Relaxed crystal structures

Co2GeAs (P-6m2), relaxed in r2SCAN:
{"group": "P-6m2", "cell": {"a": 3.457, "c": 5.288}, "sites": [["Ge", "1a", 0, 0, 0], ["Co", "2h", "1/3", "2/3", 0.2541], ["As", "1b", 0, 0, 0.5]]}

Co2BeB (P-6m2), relaxed in r2SCAN:
{"group": "P-6m2", "cell": {"a": 2.544, "c": 6.212}, "sites": [["Be", "1a", 0, 0, 0], ["Co", "2h", "1/3", "2/3", 0.2803], ["B", "1b", 0, 0, 0.5]]}

CoB (P-6m2), relaxed in r2SCAN:
{"group": "P-6m2", "cell": {"a": 2.755, "c": 2.501}, "sites": [["Co", "1d", "1/3", "2/3", 0.5], ["B", "1a", 0, 0, 0]]}

Co2BeZn (P-6m2), relaxed in r2SCAN:
{"group": "P-6m2", "cell": {"a": 2.479, "c": 8.061}, "sites": [["Be", "1a", 0, 0, 0], ["Co", "2h", "1/3", "2/3", 0.2289], ["Zn", "1b", 0, 0, 0.5]]}

Co2GaGe (P-6m2), relaxed in r2SCAN:
{"group": "P-6m2", "cell": {"a": 2.811, "c": 7.319}, "sites": [["Ge", "1a", 0, 0, 0], ["Co", "2h", "1/3", "2/3", 0.2418], ["Ga", "1b", 0, 0, 0.5]]}

Co2BeGe (P-6m2), relaxed in r2SCAN:
{"group": "P-6m2", "cell": {"a": 2.711, "c": 6.88}, "sites": [["Ge", "1a", 0, 0, 0], ["Co", "2h", "1/3", "2/3", 0.2652], ["Be", "1b", 0, 0, 0.5]]}

Co2AlGe (P-6m2), relaxed in r2SCAN:
{"group": "P-6m2", "cell": {"a": 2.785, "c": 7.372}, "sites": [["Ge", "1a", 0, 0, 0], ["Co", "2h", "1/3", "2/3", 0.2421], ["Al", "1b", 0, 0, 0.5]]}

Co2GaB (P-6m2), relaxed in r2SCAN:
{"group": "P-6m2", "cell": {"a": 2.677, "c": 6.557}, "sites": [["B", "1a", 0, 0, 0], ["Co", "2h", "1/3", "2/3", 0.1991], ["Ga", "1b", 0, 0, 0.5]]}

Co2ZnB (P-6m2), relaxed in r2SCAN:
{"group": "P-6m2", "cell": {"a": 2.615, "c": 6.756}, "sites": [["B", "1a", 0, 0, 0], ["Co", "2h", "1/3", "2/3", 0.1951], ["Zn", "1b", 0, 0, 0.5]]}

Co2GeB (P-6m2), relaxed in r2SCAN:
{"group": "P-6m2", "cell": {"a": 2.744, "c": 6.369}, "sites": [["B", "1a", 0, 0, 0], ["Co", "2h", "1/3", "2/3", 0.2033], ["Ge", "1b", 0, 0, 0.5]]}

Co2GaAl (P-6m2), relaxed in r2SCAN:
{"group": "P-6m2", "cell": {"a": 2.711, "c": 7.82}, "sites": [["Al", "1a", 0, 0, 0], ["Co", "2h", "1/3", "2/3", 0.2472], ["Ga", "1b", 0, 0, 0.5]]}

Co2ZnSi (P-6m2), relaxed in r2SCAN:
{"group": "P-6m2", "cell": {"a": 2.667, "c": 7.452}, "sites": [["Si", "1a", 0, 0, 0], ["Co", "2h", "1/3", "2/3", 0.2278], ["Zn", "1b", 0, 0, 0.5]]}

Co2ZnGe (P-6m2), relaxed in r2SCAN:
{"group": "P-6m2", "cell": {"a": 2.759, "c": 7.494}, "sites": [["Ge", "1a", 0, 0, 0], ["Co", "2h", "1/3", "2/3", 0.2371], ["Zn", "1b", 0, 0, 0.5]]}

CoZn (P-6m2), relaxed in r2SCAN:
{"group": "P-6m2", "cell": {"a": 2.564, "c": 4.24}, "sites": [["Co", "1c", "1/3", "2/3", 0], ["Zn", "1b", 0, 0, 0.5]]}

Co2ZnSi (P4/mmm), relaxed in r2SCAN:
{"group": "P4/mmm", "cell": {"a": 2.723, "c": 5.875}, "sites": [["Co", "2g", 0, 0, 0.2758], ["Zn", "1c", 0.5, 0.5, 0], ["Si", "1d", 0.5, 0.5, 0.5]]}

Co2ZnSi (Fm-3m), relaxed in r2SCAN:
{"group": "Fm-3m", "cell": {"a": 5.573}, "sites": [["Co", "8c", 0.25, 0.25, 0.25], ["Zn", "4a", 0, 0, 0], ["Si", "4b", 0.5, 0.5, 0.5]]}
